Relaxed crystal structures

ThOs3B2 (P6/mmm), relaxed in r2SCAN:
{"group": "P6/mmm", "cell": {"a": 5.581, "c": 3.063}, "sites": [["Th", "1a", 0, 0, 0], ["Os", "3g", 0.5, 0, 0.5], ["B", "2c", "1/3", "2/3", 0]]}

ThCo3B2 (P6/mmm), relaxed in r2SCAN:
{"group": "P6/mmm", "cell": {"a": 5.011, "c": 3.118}, "sites": [["Th", "1a", 0, 0, 0], ["Co", "3g", 0.5, 0, 0.5], ["B", "2c", "1/3", "2/3", 0]]}

ThRe3C2 (P6/mmm), relaxed in r2SCAN:
{"group": "P6/mmm", "cell": {"a": 5.601, "c": 2.989}, "sites": [["Th", "1a", 0, 0, 0], ["Re", "3g", 0.5, 0, 0.5], ["C", "2c", "1/3", "2/3", 0]]}

ThRe2C3 (Cmmm), relaxed in r2SCAN:
{"group": "Cmmm", "cell": {"a": 4.04, "b": 12.283, "c": 3.43}, "sites": [["Th", "2c", 0.5, 0, 0.5], ["Re", "4i", 0, 0.165, 0], ["C", "2a", 0, 0, 0], ["C", "4i", 0, 0.3345, 0]]}

ThOs2B3 (Cmmm), relaxed in r2SCAN:
{"group": "Cmmm", "cell": {"a": 5.67, "b": 8.394, "c": 3.074}, "sites": [["Th", "2a", 0, 0, 0], ["Os", "4f", 0.25, 0.25, 0.5], ["B", "2c", 0.5, 0, 0.5], ["B", "4i", 0, 0.3761, 0]]}
